Relaxed surfaces of CsNdCaTe3 (Pmmn)

Miller indices refer to the conventional cell with roughly a = 4.5 Å, b = 25.2 Å, c = 7.8 Å. A slab's termination, or an adsorbate's site, needn't be the most stable one. Unless it was free, the lattice is the bulk crystal's, which may come from another functional.

A (010) slab (8 Ca, 8 Cs, 8 Nd and 24 Te atoms), relaxed in r2SCAN+rVV10:
48
Lattice="7.8921 0 0 0 9.1085 0 0 0 41.3315" pbc="T T F"
Cs 5.953 0.905 8.392
Cs 1.932 3.663 8.402
Te 3.263 1.149 10.732
Te 7.189 3.403 10.732
Te 3.331 5.748 10.789
Te 7.278 7.898 10.79
Ca 0.619 1.113 12.423
Nd 4.615 3.44 12.409
Ca 0.66 5.67 12.439
Nd 4.675 7.979 12.407
Te 5.899 1.157 14.372
Te 1.982 3.403 14.354
Te 5.906 5.692 14.371
Te 2.002 7.974 14.354
Nd 3.248 1.134 16.322
Ca 7.251 3.418 16.296
Nd 3.248 5.696 16.317
Ca 7.261 7.975 16.287
Te 0.655 1.141 17.955
Te 4.593 3.417 17.96
Te 0.658 5.696 17.951
Te 4.602 7.967 17.958
Cs 5.936 1.138 20.666
Cs 1.949 3.418 20.667
Cs 5.936 5.692 20.665
Cs 1.949 7.972 20.665
Te 0.658 1.142 23.381
Te 4.602 3.413 23.374
Te 0.655 5.696 23.376
Te 4.593 7.972 23.371
Nd 3.248 1.141 25.015
Ca 7.261 3.421 25.045
Nd 3.248 5.688 25.009
Ca 7.251 7.972 25.035
Te 5.906 1.138 26.96
Te 2.002 3.42 26.977
Te 5.899 5.711 26.959
Te 1.982 7.957 26.978
Ca 0.66 1.116 28.892
Nd 4.675 3.425 28.925
Ca 0.619 5.667 28.909
Nd 4.615 7.994 28.923
Te 3.331 1.194 30.542
Te 7.278 3.344 30.541
Te 3.263 5.704 30.599
Te 7.189 7.958 30.6
Cs 5.953 5.459 32.939
Cs 1.932 8.217 32.93

A (001) slab (8 Ca, 8 Cs, 8 Nd and 24 Te atoms), relaxed in r2SCAN+rVV10 with the first 32 atoms held:
48
Lattice="4.5542 0 0 0 24.9515 0 0 0 36.1299" pbc="T T F"
Ca 1.139 1.906 13.48
Ca 1.139 10.569 13.48
Te 1.139 16.033 13.463
Te 1.139 21.394 13.463
Te 3.416 3.557 14.774
Te 3.416 8.919 14.774
Ca 3.416 14.382 14.758
Ca 3.416 23.045 14.758
Cs 1.139 6.238 16.07
Te 1.139 12.487 16.11
Cs 1.139 18.714 16.082
Te 1.139 24.94 16.11
Nd 3.416 1.925 17.364
Nd 3.416 10.551 17.364
Te 3.416 16.034 17.417
Te 3.416 21.393 17.417
Te 1.139 3.559 18.713
Te 1.139 8.917 18.713
Nd 1.139 14.401 18.766
Nd 1.139 23.027 18.766
Te 3.416 0.011 20.02
Cs 3.416 6.238 20.048
Te 3.416 12.465 20.02
Cs 3.416 18.714 20.06
Ca 1.139 1.906 21.372
Ca 1.139 10.569 21.372
Te 1.139 16.033 21.356
Te 1.139 21.394 21.356
Ca 3.416 14.382 22.65
Ca 3.416 23.045 22.65
Te 3.416 3.557 22.666
Te 3.416 8.919 22.666
Cs 1.139 18.714 8.137
Te 3.416 15.887 9.399
Te 3.416 21.54 9.399
Nd 1.139 14.428 10.944
Nd 1.139 22.999 10.944
Te 3.416 0.085 12.074
Te 3.416 12.391 12.074
Cs 3.416 18.714 12.056
Cs 1.139 6.238 24.074
Te 1.139 12.56 24.056
Te 1.139 24.867 24.056
Nd 3.416 1.952 25.186
Nd 3.416 10.523 25.186
Te 1.139 3.411 26.731
Te 1.139 9.065 26.731
Cs 3.416 6.238 27.993

A (011) slab (8 Ca, 8 Cs, 8 Nd and 24 Te atoms), relaxed in r2SCAN+rVV10:
48
Lattice="4.5542 0 0 0 26.1699 0 0 0 31.4972" pbc="T T F"
Cs 1.139 18.501 8.035
Ca 1.139 10.247 8.551
Te 3.416 21.446 8.601
Te 3.416 8.762 9.579
Nd 1.139 23.222 9.722
Te 1.139 12.71 10.085
Te 3.416 25.475 10.135
Te 3.416 16.434 10.163
Ca 1.139 1.363 10.96
Te 3.416 3.406 11.34
Cs 1.139 6.404 11.547
Nd 3.416 11.242 11.836
Nd 1.139 15.334 11.938
Cs 3.416 19.611 12.075
Te 1.139 22.513 12.634
Ca 3.416 24.505 13.294
Te 1.139 9.856 13.449
Te 3.416 13.755 13.781
Te 1.139 0.541 13.995
Te 1.139 17.48 14.169
Nd 3.416 2.847 14.368
Te 1.139 4.815 15.116
Cs 3.416 7.79 15.566
Ca 1.139 12.259 15.607
Ca 3.416 16.291 15.89
Cs 1.139 20.76 15.931
Te 3.416 23.735 16.381
Nd 1.139 25.703 17.129
Te 3.416 11.07 17.328
Te 3.416 1.839 17.502
Te 1.139 14.795 17.716
Te 3.416 18.693 18.048
Ca 1.139 4.045 18.203
Te 3.416 6.037 18.863
Cs 1.139 8.939 19.422
Nd 3.416 13.216 19.559
Nd 1.139 17.308 19.661
Cs 3.416 22.146 19.95
Te 1.139 25.143 20.157
Ca 3.416 1.017 20.537
Te 1.139 12.116 21.334
Te 1.139 3.075 21.362
Te 3.416 15.84 21.412
Nd 3.416 5.328 21.776
Te 1.139 19.788 21.918
Te 1.139 7.104 22.897
Ca 3.416 18.303 22.946
Cs 3.416 10.049 23.462

A (101) slab (12 Ca, 12 Cs, 12 Nd and 36 Te atoms), relaxed in r2SCAN+rVV10 with the first 40 atoms held:
72
Lattice="9.1119 0 0 0 24.9515 0 0 0 32.1801" pbc="T T F"
Ca 1.122 1.906 13.451
Nd 5.732 1.925 13.482
Ca 1.122 10.569 13.451
Nd 5.732 10.551 13.482
Te 1.137 16.033 13.459
Te 5.686 16.034 13.455
Te 1.137 21.394 13.459
Te 5.686 21.393 13.455
Te 3.426 3.559 14.78
Te 7.975 3.557 14.776
Te 3.426 8.917 14.78
Te 7.975 8.919 14.776
Nd 3.38 14.401 14.753
Ca 7.99 14.382 14.785
Nd 3.38 23.027 14.753
Ca 7.99 23.045 14.785
Te 1.156 0.011 16.099
Cs 1.131 6.238 16.085
Cs 5.715 6.238 16.101
Te 1.156 12.465 16.099
Te 5.68 12.487 16.081
Cs 1.121 18.714 16.079
Cs 5.704 18.714 16.095
Te 5.68 24.94 16.081
Nd 3.456 1.925 17.427
Ca 7.958 1.906 17.395
Nd 3.456 10.551 17.427
Ca 7.958 10.569 17.395
Te 3.41 16.034 17.4
Te 7.972 16.033 17.404
Te 3.41 21.393 17.4
Te 7.972 21.394 17.404
Te 1.149 3.559 18.725
Te 5.699 3.557 18.721
Te 1.149 8.917 18.725
Te 5.699 8.919 18.721
Nd 1.103 14.401 18.698
Ca 5.713 14.382 18.729
Nd 1.103 23.027 18.698
Ca 5.713 23.045 18.729
Cs 5.681 18.714 8.028
Cs 1.15 18.714 8.083
Te 3.439 15.879 9.353
Te 7.945 15.942 9.39
Te 3.439 21.548 9.353
Te 7.945 21.485 9.39
Ca 1.126 14.46 10.84
Nd 5.704 14.496 10.834
Nd 5.704 22.932 10.834
Ca 1.126 22.967 10.84
Cs 3.39 18.714 11.966
Cs 7.988 18.714 12.024
Te 3.441 0.094 12.135
Te 7.938 0.118 12.077
Te 3.441 12.382 12.135
Te 7.938 12.358 12.077
Te 3.395 12.57 20.045
Te 3.395 24.857 20.045
Te 8.009 12.594 20.103
Te 8.009 24.834 20.103
Cs 3.446 6.238 20.215
Cs 7.959 6.238 20.156
Nd 1.131 2.02 21.346
Ca 5.709 1.985 21.34
Nd 1.131 10.456 21.346
Ca 5.709 10.491 21.34
Te 3.396 3.403 22.827
Te 8.002 3.466 22.79
Te 8.002 9.01 22.79
Te 3.396 9.073 22.827
Cs 5.686 6.238 24.097
Cs 1.155 6.238 24.152

A (011) slab (8 Ca, 8 Cs, 8 Nd and 24 Te atoms), relaxed in r2SCAN+rVV10 with the first 30 atoms held:
48
Lattice="4.5542 0 0 0 26.1699 0 0 0 34.8112" pbc="T T F"
Te 1.139 2.398 13.188
Ca 1.139 9.885 13.609
Cs 1.139 18.434 13.634
Cs 3.416 5.355 13.653
Ca 3.416 13.905 13.677
Te 3.416 21.392 14.099
Nd 1.139 23.356 14.892
Te 3.416 8.701 15.341
Te 1.139 12.506 15.538
Te 3.416 25.58 15.504
Te 3.416 16.282 15.715
Ca 1.139 1.625 16.222
Te 3.416 3.589 16.958
Nd 3.416 11.038 17.318
Cs 1.139 6.536 17.385
Cs 3.416 19.634 17.426
Nd 1.139 15.132 17.494
Te 1.139 22.581 17.853
Ca 3.416 24.545 18.589
Te 1.139 9.887 19.097
Te 1.139 0.59 19.307
Te 3.416 13.664 19.273
Te 1.139 17.469 19.47
Nd 3.416 2.814 19.919
Te 1.139 4.778 20.713
Ca 1.139 12.265 21.134
Cs 3.416 7.735 21.177
Ca 3.416 16.285 21.202
Cs 1.139 20.814 21.159
Te 3.416 23.772 21.623
Te 3.416 13.438 8.23
Cs 3.416 17.091 9.391
Nd 1.139 12.75 10.072
Te 1.139 20.131 10.224
Ca 3.416 21.857 11.009
Te 1.139 24.472 11.771
Te 3.416 11.069 11.851
Te 1.139 15.137 11.964
Nd 3.416 0.309 12.604
Nd 1.139 25.861 22.208
Te 3.416 11.033 22.847
Te 3.416 1.698 23.04
Te 1.139 15.101 22.96
Ca 1.139 4.313 23.803
Te 3.416 6.039 24.588
Nd 3.416 13.42 24.739
Cs 1.139 9.079 25.42
Te 1.139 12.732 26.581

A (010) slab (16 Ca, 16 Cs, 16 Nd and 48 Te atoms), relaxed in r2SCAN+rVV10 with the first 52 atoms held:
96
Lattice="7.8921 0 0 0 9.1085 0 0 0 66.283" pbc="T T F"
Cs 5.929 1.139 20.666
Cs 1.951 3.416 20.666
Cs 5.929 5.693 20.666
Cs 1.951 7.97 20.666
Te 0.655 1.139 23.347
Te 4.594 3.416 23.345
Te 0.655 5.693 23.347
Te 4.594 7.97 23.345
Nd 3.245 1.139 24.979
Ca 7.253 3.416 24.997
Nd 3.245 5.693 24.979
Ca 7.253 7.97 24.997
Te 5.901 1.139 26.892
Te 1.991 3.416 26.915
Te 5.901 5.693 26.892
Te 1.991 7.97 26.915
Ca 0.639 1.139 28.81
Nd 4.647 3.416 28.829
Ca 0.639 5.693 28.81
Nd 4.647 7.97 28.829
Te 3.298 1.139 30.462
Te 7.237 3.416 30.461
Te 3.298 5.693 30.462
Te 7.237 7.97 30.461
Cs 5.941 1.139 33.142
Cs 1.963 3.416 33.142
Cs 5.941 5.693 33.142
Cs 1.963 7.97 33.142
Te 3.298 1.139 35.821
Te 7.237 3.416 35.822
Te 3.298 5.693 35.821
Te 7.237 7.97 35.822
Ca 0.639 1.139 37.473
Nd 4.647 3.416 37.454
Ca 0.639 5.693 37.473
Nd 4.647 7.97 37.454
Te 5.901 1.139 39.391
Te 1.991 3.416 39.368
Te 5.901 5.693 39.391
Te 1.991 7.97 39.368
Nd 3.245 1.139 41.304
Ca 7.253 3.416 41.286
Nd 3.245 5.693 41.304
Ca 7.253 7.97 41.286
Te 0.655 1.139 42.937
Te 4.594 3.416 42.938
Te 0.655 5.693 42.937
Te 4.594 7.97 42.938
Cs 5.929 1.139 45.617
Cs 1.951 3.416 45.617
Cs 5.929 5.693 45.617
Cs 1.951 7.97 45.617
Cs 5.953 0.905 8.392
Cs 1.932 3.663 8.402
Te 3.263 1.149 10.732
Te 7.189 3.403 10.732
Te 3.331 5.748 10.789
Te 7.278 7.898 10.79
Ca 0.619 1.113 12.423
Nd 4.615 3.44 12.409
Ca 0.66 5.67 12.439
Nd 4.675 7.979 12.407
Te 5.899 1.157 14.372
Te 1.982 3.403 14.354
Te 5.907 5.692 14.371
Te 2.002 7.974 14.354
Nd 3.248 1.134 16.322
Ca 7.251 3.418 16.296
Nd 3.248 5.696 16.317
Ca 7.261 7.975 16.287
Te 0.655 1.141 17.955
Te 4.593 3.417 17.96
Te 0.658 5.696 17.951
Te 4.602 7.967 17.958
Te 0.658 1.142 48.332
Te 4.602 3.413 48.325
Te 0.655 5.696 48.328
Te 4.593 7.972 48.323
Nd 3.248 1.141 49.966
Ca 7.261 3.421 49.996
Nd 3.248 5.688 49.961
Ca 7.251 7.972 49.987
Te 5.907 1.138 51.912
Te 2.002 3.419 51.929
Te 5.899 5.711 51.911
Te 1.982 7.957 51.929
Ca 0.66 1.116 53.844
Nd 4.675 3.425 53.876
Ca 0.619 5.667 53.86
Nd 4.615 7.994 53.874
Te 3.331 1.194 55.494
Te 7.278 3.344 55.493
Te 3.263 5.704 55.551
Te 7.189 7.958 55.551
Cs 5.953 5.459 57.891
Cs 1.932 8.217 57.881

A (001) slab (12 Ca, 12 Cs, 12 Nd and 36 Te atoms), relaxed in r2SCAN+rVV10 with the first 32 atoms held:
72
Lattice="4.5542 0 0 0 24.9515 0 0 0 44.022" pbc="T T F"
Nd 3.416 1.925 17.364
Nd 3.416 10.551 17.364
Te 3.416 16.034 17.417
Te 3.416 21.393 17.417
Te 1.139 3.559 18.713
Te 1.139 8.917 18.713
Nd 1.139 14.401 18.766
Nd 1.139 23.027 18.766
Te 3.416 0.011 20.02
Cs 3.416 6.238 20.048
Te 3.416 12.465 20.02
Cs 3.416 18.714 20.06
Ca 1.139 1.906 21.372
Ca 1.139 10.569 21.372
Te 1.139 16.033 21.356
Te 1.139 21.394 21.356
Ca 3.416 14.382 22.65
Ca 3.416 23.045 22.65
Te 3.416 3.557 22.666
Te 3.416 8.919 22.666
Cs 1.139 6.238 23.962
Te 1.139 12.487 24.002
Cs 1.139 18.714 23.974
Te 1.139 24.94 24.002
Nd 3.416 1.925 25.256
Nd 3.416 10.551 25.256
Te 3.416 16.034 25.309
Te 3.416 21.393 25.309
Te 1.139 3.559 26.605
Te 1.139 8.917 26.605
Nd 1.139 14.401 26.658
Nd 1.139 23.027 26.658
Cs 1.139 18.714 8.026
Te 3.416 15.94 9.349
Te 3.416 21.487 9.349
Nd 1.139 14.539 10.942
Nd 1.139 22.888 10.942
Cs 3.416 18.714 12.01
Te 3.416 12.515 12.056
Te 3.416 24.913 12.056
Ca 1.139 1.68 13.54
Ca 1.139 10.796 13.54
Te 1.139 16.125 13.483
Te 1.139 21.302 13.483
Te 3.416 3.421 14.654
Te 3.416 9.055 14.654
Ca 3.416 14.408 14.731
Ca 3.416 23.02 14.731
Cs 1.139 6.238 15.745
Te 1.139 12.538 16.134
Cs 1.139 18.714 16.13
Te 1.139 24.889 16.134
Te 3.416 0.062 27.888
Cs 3.416 6.238 27.892
Te 3.416 12.413 27.888
Cs 3.416 18.714 28.277
Ca 1.139 1.932 29.291
Ca 1.139 10.544 29.291
Te 1.139 15.897 29.368
Te 1.139 21.531 29.368
Te 3.416 3.649 30.539
Te 3.416 8.826 30.539
Ca 3.416 14.155 30.482
Ca 3.416 23.272 30.482
Te 1.139 0.039 31.966
Cs 1.139 6.238 32.012
Te 1.139 12.437 31.966
Nd 3.416 2.063 33.08
Nd 3.416 10.412 33.08
Te 1.139 3.465 34.673
Te 1.139 9.011 34.673
Cs 3.416 6.238 35.996
